Relaxed point defects in ZrTa4B10 (R-3m)

Each is one defect in a periodic cell, named by the atoms that it adds and removes. Nearby atoms may have rearranged, and its site needn't be the most stable one. Unless it was free, the lattice is the bulk crystal's, which may come from another functional.

One interstitial H atom (B30HTa12Zr3), relaxed in r2SCAN with the lattice free:
46
Lattice="0 5.3551 0.0004 -4.6383 -8.0326 -0.0006 0 -1.7836 17.4212" pbc="T T T"
B -4.636 -6.237 1.774
B -4.635 -4.452 1.784
B -3.089 -3.56 1.775
B -3.09 -1.774 1.784
B -1.543 -0.883 1.773
B -1.543 0.904 1.785
Ta -4.636 -8.021 3.435
Ta -3.088 -5.343 3.435
Ta -1.543 -2.662 3.436
B -4.635 -6.236 5.102
B -4.635 -4.45 5.09
B -3.09 -3.559 5.102
B -3.089 -1.773 5.09
B -1.543 -0.881 5.108
B -1.543 0.904 5.09
Ta -4.631 -8.019 6.708
Ta -3.094 -5.342 6.708
Ta -1.543 -2.672 6.708
B -4.629 -4.456 8.373
B -3.096 -1.779 8.373
B -1.543 0.911 8.373
B -4.615 -8.009 8.957
B -3.11 -5.331 8.958
B -1.543 -2.691 8.957
H -1.543 -0.882 9.936
Ta -4.637 -4.45 10.651
Ta -3.088 -1.773 10.651
Ta -1.543 0.901 10.653
B -4.636 -6.237 12.273
B -3.083 -5.349 12.286
B -3.089 -3.559 12.273
B -1.543 -2.66 12.282
B -0.004 0.006 12.286
B -1.543 -0.883 12.354
Ta -4.636 -4.454 13.954
Ta -3.089 -1.777 13.954
Ta -1.543 0.903 13.957
B -4.637 -8.023 15.61
B -4.635 -6.236 15.615
B -3.087 -5.346 15.611
B -3.089 -3.559 15.615
B -1.543 -2.665 15.607
B -1.543 -0.881 15.623
Zr -4.636 -9.805 17.407
Zr -3.088 -7.128 17.408
Zr -1.543 -4.452 17.405
